Relaxed surfaces of CuSb3Zr2 (P-4m2)

Miller indices refer to the conventional cell with roughly a = 3.9 Å, c = 8.7 Å. A slab's termination, or an adsorbate's site, needn't be the most stable one. Unless it was free, the lattice is the bulk crystal's, which may come from another functional.

A (001) slab (2 Cu, 6 Sb and 4 Zr atoms), relaxed in r2SCAN:
12
Lattice="3.9264 0 0 0 3.9264 0 0 0 30.1425" pbc="T T F"
Sb 0 1.963 7.613
Zr 1.963 0 8.484
Cu 0 0 10.686
Sb 1.963 1.963 10.769
Zr 0 1.963 13.026
Sb 1.963 0 14
Sb 0 1.963 16.142
Zr 1.963 0 17.117
Sb 1.963 1.963 19.373
Cu 0 0 19.457
Zr 0 1.963 21.658
Sb 1.963 0 22.53
